Relaxed structures from a DFT study of these cases:
- N on O's site with added H near the interface of amorphous Al2O3 on bixbyite In2O3(001)
- N on O's site near the interface of amorphous Al2O3 on bixbyite In2O3(001)

They can include metastable forms and reference structures, such as a clean host or a free molecule. Learned potentials proposed many of the starting structures, and made any amorphous part.

A periodic cell (Al44In48NO137, charge +1), relaxed in r2SCAN:
230
Lattice="10.1571 0 0 0 10.1571 0 0 0 26.5713" pbc="T T T"
O 6.493 4.031 0.13
O 1.987 4.522 0.286
O 3.889 9.483 0.345
In 2.686 7.785 0.949
In 7.887 2.7 1.11
In 0.094 4.96 1.084
In 7.611 7.766 1.13
In 0.22 9.85 1.063
In 5.301 0.586 1.24
In 2.711 2.784 1.24
In 5.356 5.441 1.257
O 9.316 1.253 2.094
O 1.195 6.448 2.137
O 6.313 9.106 2.123
O 4.199 4.045 2.228
O 4.005 6.802 2.329
O 1.717 9.179 2.409
O 3.658 1.34 2.544
O 8.733 4.148 2.474
O 6.792 6.359 2.518
O 9.071 8.674 2.461
O 6.5 1.753 2.619
O 1.361 3.637 2.676
In 7.817 0.131 3.319
In 2.643 5.258 3.31
In 0.463 7.769 3.645
In 9.957 2.691 3.682
In 5.501 7.782 3.658
In 4.901 2.684 3.761
In 2.638 0.17 3.99
In 7.769 5.239 4.052
O 1.317 1.713 4.836
O 6.413 3.699 4.822
O 9.075 6.831 4.804
O 3.975 8.737 4.759
O 8.714 1.286 4.868
O 3.624 4.148 4.9
O 1.7 6.365 4.884
O 6.762 9.211 4.853
O 6.285 6.455 5.228
O 1.213 9.127 5.206
O 4.061 1.352 5.282
O 9.174 4.047 5.259
In 0.112 0.506 6.222
In 2.637 2.723 6.22
In 7.738 2.713 6.221
In 5.175 4.925 6.224
In 0.111 5.611 6.221
In 2.628 7.799 6.212
In 7.713 7.795 6.207
In 5.184 9.973 6.203
O 6.293 1.374 7.173
O 1.209 4.067 7.21
O 4.051 6.463 7.189
O 9.139 9.136 7.19
O 1.656 1.304 7.595
O 9.057 1.738 7.644
O 6.74 4.137 7.553
O 8.676 6.378 7.562
O 6.359 8.762 7.628
O 3.583 9.23 7.56
O 3.963 3.692 7.658
O 1.281 6.852 7.658
In 7.699 0.18 8.397
In 2.62 5.265 8.408
In 5.5 2.705 8.734
In 0.426 2.72 8.761
In 4.797 7.816 8.751
In 9.886 7.805 8.771
In 2.61 0.196 9.118
In 7.681 5.273 9.085
O 6.715 1.285 9.942
O 3.942 1.775 9.903
O 9.025 3.685 9.859
O 3.547 6.401 9.943
O 6.327 6.838 9.854
O 1.246 8.796 9.943
O 1.643 4.154 9.985
O 8.648 9.236 9.956
O 6.247 4.07 10.288
O 9.101 6.468 10.342
O 4.012 9.175 10.346
O 1.174 1.399 10.389
In 5.127 0.575 11.314
In 7.656 2.734 11.267
In 2.621 2.752 11.328
In 0.064 4.903 11.265
In 5.103 5.567 11.251
In 2.596 7.843 11.303
In 7.642 7.818 11.276
In 0.026 10.036 11.333
O 4.016 4.058 12.326
O 1.157 6.438 12.281
O 6.191 9.139 12.287
O 9.059 1.401 12.373
O 8.668 4.142 12.581
O 6.677 6.341 12.573
O 3.905 6.832 12.628
O 3.569 1.342 12.717
O 6.299 1.859 12.671
O 8.972 8.833 12.691
O 1.293 3.681 12.818
O 1.549 9.236 12.798
In 7.533 0.198 13.441
In 2.588 5.361 13.501
In 9.865 2.757 13.836
In 5.439 7.634 13.815
In 0.332 7.731 13.757
In 4.671 2.745 14.026
In 7.751 5.272 14.083
In 2.616 0.278 14.215
O 8.828 6.959 14.681
N 4.051 8.993 14.832
O 0.823 1.223 15.027
O 3.842 4.673 14.979
O 6.847 8.988 15.038
O 6.485 3.641 15.052
O 1.728 6.854 15.107
O 5.732 1.186 15.212
O 8.461 1.286 15.188
O 9.146 4.103 15.301
O 6.226 6.299 15.339
O 3.215 1.89 15.618
Al 7.047 2.132 15.802
Al 8.028 7.958 15.882
Al 5.39 9.763 15.885
Al 9.758 0.523 16.151
O 1.405 3.988 16.238
O 3.889 8.381 16.213
Al 5.958 4.85 16.276
Al 1.754 2.198 16.518
O 9.388 9.028 16.53
Al 3.101 4.514 16.553
Al 2.458 7.395 16.61
Al 9.981 4.824 16.661
O 4.728 3.93 17.177
O 9.592 6.451 17.268
O 7.409 4.844 17.375
O 7.277 7.741 17.435
O 0.578 1.199 17.495
O 7.272 2.033 17.551
O 2.924 5.954 17.58
O 5.691 9.841 17.583
O 1.545 8.337 17.851
O 2.462 2.941 18.225
Al 9.92 8.067 18.206
O 9.709 3.903 18.259
Al 7.899 6.336 18.299
Al 7.939 3.458 18.39
Al 4.214 3.105 18.621
Al 5.944 8.204 18.614
Al 6.514 0.762 18.741
O 4.178 7.891 18.909
Al 0.762 0.722 19.23
Al 1.067 3.636 19.26
O 6.382 6.508 19.292
Al 2.641 8.68 19.263
O 4.979 1.69 19.364
Al 3.358 6.145 19.427
O 9.734 9.553 19.392
O 2.461 0.24 19.643
O 9.02 7.037 19.555
O 6.911 3.832 19.729
O 4.277 4.49 19.687
O 6.776 9.375 19.688
O 7.751 1.405 20.018
O 0.374 2.217 20.121
O 1.822 4.962 20.099
O 2.158 7.348 20.282
Al 6.051 5.311 20.556
Al 8.281 9.784 20.621
Al 3.996 0.96 20.787
Al 6.58 2.53 20.96
O 4.387 6.27 21.155
Al 8.638 6.792 21.284
Al 9.349 2.255 21.544
O 3.166 2.446 21.481
Al 3.829 4.187 21.463
Al 1.685 6.156 21.601
O 5.591 1.217 21.744
O 7.387 5.655 21.723
O 3.76 9.499 21.737
O 5.548 3.937 21.809
O 7.962 8.376 21.823
O 9.292 0.502 21.924
O 10.108 6.107 22.032
O 7.847 2.915 22.123
Al 4.04 7.706 22.161
O 0.208 3.386 22.479
O 2.535 4.664 22.568
Al 1.882 2.858 22.791
O 2.458 7.327 22.837
O 1.546 0.98 22.935
Al 7.011 4.237 23.09
Al 2.98 10.147 23.194
Al 6.987 8.303 23.344
Al 0.055 0.07 23.376
Al 10.02 4.94 23.414
Al 5.779 1.187 23.493
O 5.261 7.747 23.465
O 0.158 8.569 23.938
O 6.951 10.029 23.975
O 4.15 0.921 24.113
O 6.214 2.734 24.167
O 8.49 4.671 24.177
O 6.178 5.4 24.158
O 7.99 7.386 24.441
Al 1.802 7.693 24.52
O 1.695 3.186 24.574
O 0.923 5.871 24.555
O 2.542 9.341 24.64
O 9.528 1.071 24.736
Al 4.875 6.362 24.877
Al 2.369 4.892 25.193
O 4.143 4.585 25.262
Al 7.535 5.805 25.261
Al 7.97 0.373 25.367
O 3.178 6.809 25.448
Al 9.49 7.791 25.394
Al 0.502 2.269 25.546
Al 5.3 3.273 25.572
Al 3.254 0.477 25.742
O 6.053 6.737 26.284
O 0.915 8.083 26.314
O 8.653 9.169 26.3
O 4.241 2.017 26.424
O 1.617 1.181 26.501
O 6.971 1.18 26.508
O 9.62 3.225 26.549
O 8.826 6.352 26.543

A periodic cell (Al44In48NO137, charge +1), relaxed in r2SCAN:
230
Lattice="10.1571 0 0 0 10.1571 0 0 0 26.5713" pbc="T T T"
O 6.489 4.032 0.127
O 1.986 4.518 0.289
O 3.889 9.488 0.345
In 2.687 7.788 0.948
In 7.886 2.703 1.107
In 0.093 4.962 1.083
In 7.61 7.768 1.129
In 0.22 9.85 1.062
In 5.301 0.589 1.239
In 2.711 2.782 1.243
In 5.356 5.444 1.257
O 9.317 1.255 2.094
O 1.196 6.449 2.138
O 6.313 9.109 2.124
O 4.2 4.047 2.228
O 4.007 6.805 2.332
O 1.718 9.182 2.409
O 3.662 1.342 2.546
O 8.734 4.15 2.474
O 6.794 6.361 2.518
O 9.072 8.675 2.46
O 6.502 1.756 2.619
O 1.363 3.639 2.68
In 7.819 0.134 3.318
In 2.645 5.26 3.31
In 0.466 7.772 3.645
In 9.96 2.693 3.682
In 5.504 7.784 3.659
In 4.905 2.688 3.761
In 2.642 0.172 3.991
In 7.774 5.243 4.053
O 1.322 1.716 4.838
O 6.418 3.702 4.824
O 9.08 6.835 4.807
O 3.98 8.741 4.763
O 8.719 1.289 4.869
O 3.629 4.153 4.9
O 1.704 6.369 4.888
O 6.768 9.214 4.854
O 6.291 6.459 5.23
O 1.218 9.129 5.207
O 4.067 1.356 5.284
O 9.18 4.052 5.261
In 0.117 0.509 6.223
In 2.644 2.728 6.22
In 7.745 2.717 6.223
In 5.181 4.929 6.225
In 0.116 5.616 6.225
In 2.633 7.803 6.216
In 7.72 7.8 6.208
In 5.192 9.978 6.205
O 6.302 1.378 7.175
O 1.218 4.073 7.212
O 4.058 6.468 7.195
O 9.148 9.139 7.197
O 1.665 1.308 7.595
O 9.066 1.742 7.645
O 6.748 4.145 7.556
O 8.682 6.385 7.567
O 6.366 8.765 7.631
O 3.591 9.233 7.562
O 3.971 3.697 7.659
O 1.287 6.859 7.668
In 7.708 0.182 8.401
In 2.631 5.271 8.413
In 5.512 2.714 8.736
In 0.437 2.722 8.759
In 4.806 7.821 8.754
In 9.89 7.81 8.783
In 2.624 0.203 9.118
In 7.684 5.284 9.089
O 6.729 1.292 9.943
O 3.958 1.779 9.898
O 9.038 3.694 9.853
O 6.334 6.852 9.874
O 1.655 4.155 9.983
O 3.56 6.407 9.954
O 1.258 8.803 9.956
O 8.653 9.239 9.967
O 6.258 4.083 10.294
O 4.028 9.183 10.347
O 1.191 1.4 10.39
O 9.095 6.473 10.354
In 5.146 0.58 11.317
In 7.678 2.744 11.259
In 2.639 2.755 11.322
In 0.076 4.909 11.258
In 5.114 5.584 11.266
In 7.64 7.824 11.301
In 2.614 7.853 11.31
In 0.052 10.035 11.339
O 4.025 4.074 12.321
O 1.171 6.446 12.254
O 6.186 9.143 12.329
O 9.088 1.407 12.362
O 8.697 4.14 12.587
O 6.662 6.347 12.613
O 3.597 1.36 12.704
O 6.327 1.875 12.658
O 3.906 6.859 12.659
O 8.999 8.837 12.686
O 1.312 3.685 12.813
O 1.595 9.22 12.851
In 7.568 0.215 13.428
In 2.586 5.356 13.492
In 9.909 2.742 13.838
In 0.342 7.715 13.751
In 5.419 7.627 13.886
In 4.696 2.771 14.012
In 7.766 5.262 14.081
In 2.699 0.271 14.234
O 8.83 6.941 14.656
O 0.884 1.211 15.019
O 6.49 3.697 15.031
O 3.898 4.733 14.965
N 4.12 9.027 15
O 6.906 9.016 15.024
O 1.63 6.672 15.104
O 5.828 1.256 15.181
O 8.52 1.291 15.172
O 9.123 4.039 15.327
O 6.276 6.362 15.423
O 3.267 1.928 15.594
Al 7.147 2.214 15.773
Al 8.032 7.92 15.877
Al 5.524 9.86 15.86
Al 9.812 0.493 16.122
O 3.131 8.817 16.108
O 1.422 3.965 16.233
Al 5.945 4.871 16.282
Al 1.797 2.176 16.521
Al 3.104 4.552 16.509
O 9.417 9 16.484
Al 2.251 7.378 16.597
Al 9.988 4.797 16.655
O 4.706 3.947 17.17
O 9.565 6.423 17.253
O 7.394 4.821 17.38
O 0.598 1.172 17.483
O 7.269 2.03 17.531
O 2.912 5.986 17.541
O 7.35 7.784 17.483
O 5.669 9.809 17.566
O 1.446 8.258 17.944
O 2.451 2.902 18.237
Al 9.834 8.067 18.222
O 9.705 3.882 18.254
Al 7.894 6.307 18.298
Al 7.936 3.438 18.4
Al 4.196 3.101 18.607
Al 5.946 8.194 18.625
Al 6.491 0.76 18.727
O 4.176 7.881 18.874
Al 0.744 0.702 19.221
Al 2.63 8.658 19.246
O 4.96 1.68 19.341
Al 1.062 3.618 19.255
O 6.369 6.495 19.27
Al 3.359 6.143 19.409
O 9.673 9.563 19.386
O 2.44 0.214 19.642
O 9.007 7.007 19.563
O 6.901 3.834 19.729
O 4.258 4.483 19.678
O 6.734 9.386 19.7
O 7.728 1.411 20
O 0.362 2.201 20.119
O 1.799 4.97 20.07
O 2.216 7.344 20.322
Al 6.046 5.315 20.558
Al 8.249 9.795 20.624
Al 3.985 0.948 20.776
Al 6.575 2.531 20.958
O 4.415 6.262 21.151
Al 8.635 6.789 21.293
Al 9.35 2.255 21.547
O 3.161 2.437 21.474
Al 3.83 4.175 21.454
Al 1.685 6.145 21.599
O 5.584 1.217 21.735
O 7.383 5.652 21.723
O 3.758 9.497 21.739
O 5.544 3.93 21.806
O 7.947 8.374 21.818
O 9.272 0.503 21.927
O 10.108 6.107 22.038
O 7.845 2.914 22.118
Al 4.027 7.698 22.145
O 0.206 3.385 22.478
O 2.53 4.657 22.545
Al 1.88 2.853 22.786
O 2.461 7.31 22.85
O 1.538 0.976 22.931
Al 7.008 4.235 23.088
Al 2.975 10.145 23.192
Al 6.974 8.301 23.343
Al 0.046 0.068 23.373
Al 10.02 4.938 23.417
Al 5.77 1.187 23.485
O 5.248 7.743 23.46
O 0.155 8.568 23.936
O 6.941 10.029 23.973
O 4.141 0.927 24.109
O 6.211 2.732 24.163
O 8.487 4.671 24.175
O 6.175 5.399 24.157
O 7.985 7.387 24.437
Al 1.802 7.692 24.524
O 1.693 3.186 24.569
O 0.923 5.865 24.56
O 2.54 9.341 24.641
O 9.523 1.071 24.734
Al 4.87 6.366 24.871
O 4.137 4.585 25.249
Al 2.366 4.89 25.199
Al 7.531 5.806 25.259
Al 7.963 0.374 25.364
Al 9.485 7.794 25.392
Al 0.5 2.269 25.543
O 3.176 6.81 25.461
Al 5.297 3.276 25.566
Al 3.252 0.479 25.739
O 6.05 6.739 26.281
O 0.91 8.085 26.314
O 8.648 9.171 26.298
O 4.24 2.02 26.423
O 1.615 1.182 26.5
O 6.97 1.183 26.508
O 9.619 3.227 26.547
O 8.823 6.354 26.541

A periodic cell (Al44In48NO137, net moment 1 μB), relaxed in r2SCAN:
230
Lattice="10.1571 0 0 0 10.1571 0 0 0 26.5713" pbc="T T T"
O 6.497 4.046 0.122
O 1.964 4.53 0.256
O 3.883 9.491 0.34
In 2.685 7.782 0.934
In 7.882 2.711 1.109
In 0.089 4.981 1.056
In 7.598 7.768 1.129
In 0.217 9.841 1.052
In 5.293 0.59 1.241
In 2.711 2.804 1.22
In 5.339 5.45 1.236
O 9.323 1.254 2.089
O 1.203 6.449 2.132
O 6.312 9.113 2.131
O 4.206 4.049 2.224
O 4.009 6.809 2.331
O 1.726 9.181 2.406
O 3.669 1.356 2.542
O 8.752 4.15 2.473
O 6.792 6.349 2.513
O 9.077 8.67 2.461
O 6.512 1.756 2.623
O 1.383 3.644 2.676
In 7.835 0.137 3.312
In 2.661 5.258 3.302
In 0.49 7.777 3.637
In 9.988 2.686 3.668
In 5.526 7.772 3.657
In 4.926 2.695 3.753
In 2.672 0.169 3.979
In 7.802 5.241 4.044
O 1.36 1.718 4.83
O 6.455 3.694 4.822
O 9.119 6.825 4.796
O 4.016 8.742 4.752
O 6.804 9.206 4.847
O 8.756 1.282 4.866
O 3.667 4.155 4.903
O 1.742 6.371 4.873
O 9.221 4.047 5.25
O 6.335 6.455 5.23
O 1.262 9.124 5.205
O 4.111 1.35 5.273
In 0.171 0.513 6.218
In 2.7 2.718 6.217
In 7.796 2.712 6.219
In 5.236 4.913 6.229
In 0.172 5.599 6.207
In 2.686 7.793 6.204
In 7.771 7.796 6.197
In 5.245 9.982 6.194
O 6.358 1.377 7.173
O 1.277 4.059 7.202
O 4.115 6.456 7.179
O 9.2 9.136 7.175
O 8.749 6.378 7.549
O 3.661 9.222 7.541
O 1.737 1.296 7.584
O 9.136 1.749 7.645
O 6.821 4.142 7.552
O 1.352 6.83 7.638
O 6.431 8.769 7.615
O 4.044 3.675 7.669
In 7.774 0.182 8.392
In 2.694 5.252 8.41
In 4.884 7.813 8.733
In 9.966 7.796 8.75
In 0.525 2.713 8.769
In 5.6 2.713 8.763
In 2.71 0.186 9.104
In 7.79 5.268 9.084
O 6.433 6.853 9.832
O 6.827 1.291 9.94
O 4.049 1.746 9.922
O 9.141 3.682 9.886
O 3.643 6.402 9.922
O 1.345 8.78 9.867
O 8.741 9.228 9.938
O 1.739 4.142 9.985
O 6.403 4.078 10.289
O 9.208 6.452 10.339
O 4.128 9.17 10.33
O 1.288 1.378 10.366
In 5.235 5.593 11.22
In 5.234 0.564 11.335
In 2.728 2.7 11.343
In 7.816 2.734 11.286
In 0.161 4.885 11.305
In 2.687 7.827 11.259
In 7.75 7.825 11.276
In 0.129 10.013 11.297
O 4.161 4.045 12.167
O 1.248 6.434 12.321
O 6.329 9.171 12.31
O 9.224 1.401 12.373
O 6.432 1.874 12.607
O 6.792 6.366 12.556
O 4.026 6.861 12.614
O 1.687 9.193 12.626
O 8.826 4.119 12.713
O 9.092 8.804 12.675
O 1.382 3.644 12.755
O 3.682 1.329 12.859
In 2.748 5.284 13.368
In 7.71 0.218 13.485
In 0.426 7.741 13.786
In 5.537 7.691 13.823
In 4.941 2.737 13.974
In 10.127 2.66 13.951
In 7.807 5.293 14.094
In 2.613 0.033 14.223
O 3.778 4.273 14.805
O 8.908 6.93 14.785
N 4.319 9.18 14.86
O 6.995 8.995 15.036
O 6.209 1.309 15.123
O 1.32 1.407 15.148
O 6.625 3.72 15.064
O 8.882 1.092 15.167
O 2.154 6.359 15.224
O 6.186 6.282 15.263
O 1.118 8.902 15.424
O 9.103 3.714 15.562
Al 7.622 2.318 15.754
Al 5.668 9.992 15.848
Al 8.075 7.971 15.983
Al 0.078 0.149 16.117
Al 6.032 4.891 16.304
Al 3.017 4.963 16.287
O 1.5 3.926 16.353
Al 1.548 7.216 16.708
O 3.709 1.955 16.754
Al 1.977 2.2 16.812
Al 10.072 4.655 16.777
O 9.168 9.052 16.919
O 10.118 6.414 17.093
O 4.61 4.414 17.151
O 7.495 4.88 17.411
O 7.139 7.579 17.407
O 0.698 1.072 17.536
O 7.365 2.09 17.514
O 5.721 9.846 17.547
O 2.673 6.098 17.675
O 1.391 8.446 18.039
Al 4.091 3.033 18.261
O 9.71 3.95 18.424
Al 9.806 8.248 18.445
Al 7.971 3.445 18.484
Al 7.659 6.298 18.458
O 2.297 2.884 18.562
Al 5.891 8.27 18.62
Al 6.52 0.837 18.693
O 4.152 7.969 18.897
Al 0.797 0.773 19.296
Al 2.613 8.688 19.306
O 5.028 1.801 19.362
Al 3.319 6.135 19.384
O 6.258 6.605 19.43
Al 1.024 3.646 19.465
O 8.946 6.991 19.498
O 4.233 4.475 19.604
O 6.801 9.432 19.642
O 9.728 9.625 19.636
O 2.48 0.249 19.728
O 6.91 3.946 19.741
O 7.713 1.494 20.005
O 0.281 2.204 20.24
O 1.852 4.916 20.333
O 2.144 7.343 20.326
Al 5.901 5.307 20.583
Al 3.954 1.013 20.738
Al 8.21 9.88 20.688
Al 6.454 2.582 20.898
O 4.296 6.256 21.171
Al 8.553 6.797 21.296
Al 3.664 4.19 21.36
O 3.087 2.437 21.518
Al 9.253 2.285 21.616
O 5.548 1.22 21.73
O 7.287 5.685 21.746
Al 1.664 6.191 21.668
O 5.424 3.941 21.788
O 7.896 8.391 21.817
O 3.748 9.499 21.762
O 10.047 6.133 22.031
O 9.128 0.558 22.058
O 7.738 2.965 22.096
Al 3.989 7.716 22.153
O 0.152 3.397 22.55
O 2.533 4.653 22.721
Al 1.843 2.854 22.831
O 1.48 0.968 22.944
O 2.418 7.349 22.879
Al 6.919 4.257 23.067
Al 2.939 0.005 23.184
Al 6.931 8.305 23.348
Al 0.001 0.078 23.407
Al 9.949 4.966 23.421
Al 5.731 1.201 23.472
O 5.212 7.74 23.471
O 0.114 8.571 23.953
O 6.89 10.029 23.994
O 4.108 0.935 24.116
O 6.168 2.739 24.167
O 8.421 4.679 24.173
O 6.113 5.399 24.175
O 7.944 7.384 24.438
Al 1.767 7.72 24.547
O 1.689 3.128 24.618
O 0.865 5.871 24.57
O 2.498 9.369 24.651
O 9.498 1.056 24.795
Al 4.83 6.386 24.879
Al 2.34 4.856 25.128
O 4.12 4.611 25.34
Al 7.483 5.8 25.262
Al 7.924 0.363 25.376
Al 9.448 7.78 25.39
O 3.146 6.841 25.459
Al 0.479 2.251 25.577
Al 5.282 3.292 25.572
Al 3.239 0.487 25.737
O 6.026 6.76 26.285
O 0.879 8.086 26.325
O 8.611 9.156 26.306
O 4.234 2.024 26.429
O 1.602 1.175 26.538
O 6.955 1.186 26.528
O 8.795 6.349 26.54
O 9.602 3.236 26.554

A periodic cell (Al44In48NO137, charge +1), relaxed in r2SCAN:
230
Lattice="10.1571 0 0 0 10.1571 0 0 0 26.5713" pbc="T T T"
O 6.5 4.037 0.109
O 1.977 4.534 0.264
O 3.885 9.477 0.336
In 2.678 7.78 0.94
In 7.883 2.7 1.097
In 0.089 4.965 1.067
In 7.607 7.762 1.123
In 0.215 9.844 1.053
In 5.295 0.581 1.232
In 2.708 2.794 1.223
In 5.348 5.439 1.237
O 9.312 1.251 2.078
O 1.194 6.447 2.125
O 6.311 9.102 2.114
O 4.201 4.042 2.215
O 4.004 6.798 2.315
O 1.716 9.176 2.397
O 3.658 1.342 2.53
O 8.736 4.144 2.462
O 6.789 6.35 2.504
O 9.071 8.67 2.45
O 6.501 1.75 2.605
O 1.363 3.639 2.663
In 7.818 0.128 3.306
In 2.647 5.254 3.297
In 0.467 7.766 3.634
In 5.506 7.772 3.648
In 4.905 2.681 3.746
In 9.964 2.685 3.666
In 2.648 0.164 3.974
In 7.776 5.232 4.039
O 3.985 8.731 4.744
O 1.327 1.707 4.82
O 6.423 3.688 4.811
O 9.086 6.821 4.788
O 6.772 9.203 4.84
O 8.724 1.278 4.853
O 3.635 4.143 4.888
O 1.71 6.36 4.869
O 9.184 4.038 5.245
O 6.297 6.446 5.216
O 1.227 9.118 5.193
O 4.075 1.344 5.266
In 0.125 0.496 6.203
In 2.656 2.714 6.204
In 7.751 2.701 6.208
In 5.191 4.912 6.213
In 0.129 5.597 6.204
In 2.643 7.788 6.197
In 7.728 7.786 6.191
In 5.2 9.969 6.19
O 6.308 1.367 7.168
O 1.232 4.056 7.191
O 4.068 6.45 7.172
O 9.157 9.124 7.172
O 6.761 4.128 7.543
O 8.696 6.365 7.54
O 3.605 9.217 7.54
O 1.681 1.289 7.575
O 9.079 1.728 7.626
O 1.303 6.835 7.641
O 6.377 8.754 7.614
O 3.987 3.675 7.653
In 7.72 0.169 8.382
In 2.646 5.253 8.399
In 0.458 2.701 8.737
In 5.531 2.709 8.741
In 4.819 7.802 8.729
In 9.908 7.787 8.753
In 2.63 0.176 9.097
In 7.715 5.257 9.068
O 9.065 3.659 9.847
O 6.361 6.831 9.83
O 6.752 1.287 9.931
O 3.974 1.753 9.911
O 3.59 6.389 9.929
O 1.277 8.771 9.913
O 8.671 9.221 9.934
O 1.67 4.129 9.958
O 6.307 4.069 10.295
O 9.124 6.438 10.317
O 4.028 9.166 10.321
O 1.202 1.371 10.37
In 0.089 4.871 11.248
In 5.161 0.548 11.284
In 2.635 2.731 11.306
In 7.724 2.72 11.255
In 5.183 5.612 11.257
In 2.638 7.818 11.281
In 7.663 7.793 11.262
In 0.055 9.997 11.302
O 4.076 4.062 12.213
O 1.202 6.405 12.209
O 6.22 9.142 12.217
O 9.119 1.37 12.387
O 6.369 1.827 12.643
O 8.7 4.129 12.607
O 6.731 6.371 12.618
O 3.977 6.858 12.637
O 9.033 8.747 12.644
O 3.577 1.376 12.784
O 1.327 3.658 12.785
O 1.546 9.174 12.759
In 7.61 0.137 13.394
In 2.656 5.338 13.424
In 0.348 7.622 13.722
In 4.87 2.799 13.83
In 9.913 2.764 13.874
In 5.462 7.732 13.923
In 7.82 5.309 14.124
In 2.553 0.204 14.165
O 8.893 6.954 14.838
O 3.841 4.426 14.862
N 3.973 8.974 14.922
O 6.955 9.001 14.871
O 1.8 6.679 14.991
O 0.898 1.252 15.079
O 6.629 3.606 15.068
O 5.57 1.26 15.244
O 8.485 1.285 15.2
O 9.33 4.199 15.306
O 6.149 6.223 15.333
Al 7.011 2.023 15.802
Al 8.021 8.09 15.864
Al 4.587 0.067 16.179
Al 9.786 0.543 16.178
O 3.213 1.195 16.28
O 1.588 3.844 16.304
Al 6.042 4.783 16.28
O 3.459 8.495 16.256
Al 3.184 4.617 16.461
O 9.388 9.051 16.598
Al 0.068 4.832 16.673
Al 2.056 7.304 16.668
Al 1.832 2.089 16.778
O 4.727 3.922 17.149
O 0.255 6.522 17.195
O 7.49 4.891 17.378
O 7.268 7.718 17.399
O 0.475 1.221 17.587
O 7.272 2.052 17.552
O 2.964 5.984 17.566
O 5.586 9.889 17.575
O 1.532 8.518 17.946
Al 9.973 8.054 18.244
O 9.78 3.957 18.271
O 2.446 2.854 18.419
Al 8.013 3.469 18.385
Al 7.667 6.341 18.382
Al 4.196 3.135 18.63
Al 5.869 8.283 18.551
Al 6.497 0.789 18.731
O 4.156 7.956 18.979
Al 0.717 0.706 19.3
O 6.225 6.556 19.306
Al 2.623 8.732 19.318
O 4.991 1.742 19.386
Al 1.078 3.628 19.354
Al 3.383 6.206 19.41
O 8.98 6.921 19.43
O 9.711 9.509 19.482
O 6.789 9.382 19.618
O 2.434 0.284 19.736
O 6.939 3.87 19.697
O 4.309 4.542 19.659
O 7.72 1.412 20.016
O 0.311 2.221 20.169
O 1.894 4.916 20.212
O 2.109 7.337 20.257
Al 5.989 5.302 20.555
Al 8.248 9.807 20.624
Al 3.956 0.998 20.798
Al 6.543 2.548 20.927
O 4.321 6.267 21.186
Al 8.621 6.778 21.232
Al 3.754 4.244 21.442
O 3.136 2.487 21.496
Al 9.32 2.268 21.591
Al 1.686 6.179 21.62
O 5.567 1.227 21.738
O 7.35 5.674 21.681
O 3.75 9.507 21.746
O 5.502 3.946 21.778
O 7.942 8.362 21.774
O 9.238 0.516 21.958
O 10.088 6.114 21.997
O 7.807 2.939 22.103
Al 4.025 7.727 22.174
O 0.193 3.399 22.511
O 2.533 4.687 22.666
Al 1.873 2.87 22.818
O 2.43 7.366 22.833
O 1.525 0.983 22.927
Al 6.968 4.238 23.077
Al 2.958 10.151 23.197
Al 6.982 8.299 23.321
Al 0.039 0.073 23.381
Al 9.987 4.964 23.404
Al 5.762 1.188 23.483
O 5.253 7.759 23.46
O 0.136 8.571 23.933
O 6.944 10.028 23.955
O 4.137 0.918 24.112
O 6.149 5.412 24.134
O 6.188 2.742 24.152
O 8.455 4.679 24.154
O 7.978 7.381 24.42
O 0.889 5.882 24.548
Al 1.779 7.706 24.523
O 1.702 3.162 24.596
O 2.513 9.355 24.647
O 9.518 1.068 24.745
Al 4.858 6.367 24.873
Al 2.361 4.889 25.158
Al 7.509 5.805 25.249
O 4.143 4.595 25.297
Al 7.956 0.365 25.359
O 3.16 6.814 25.422
Al 9.472 7.781 25.384
Al 0.494 2.263 25.554
Al 5.292 3.271 25.571
Al 3.244 0.479 25.743
O 6.043 6.741 26.269
O 0.9 8.079 26.307
O 8.636 9.161 26.291
O 4.235 2.015 26.42
O 1.607 1.177 26.511
O 6.957 1.183 26.491
O 9.608 3.231 26.537
O 8.809 6.349 26.528
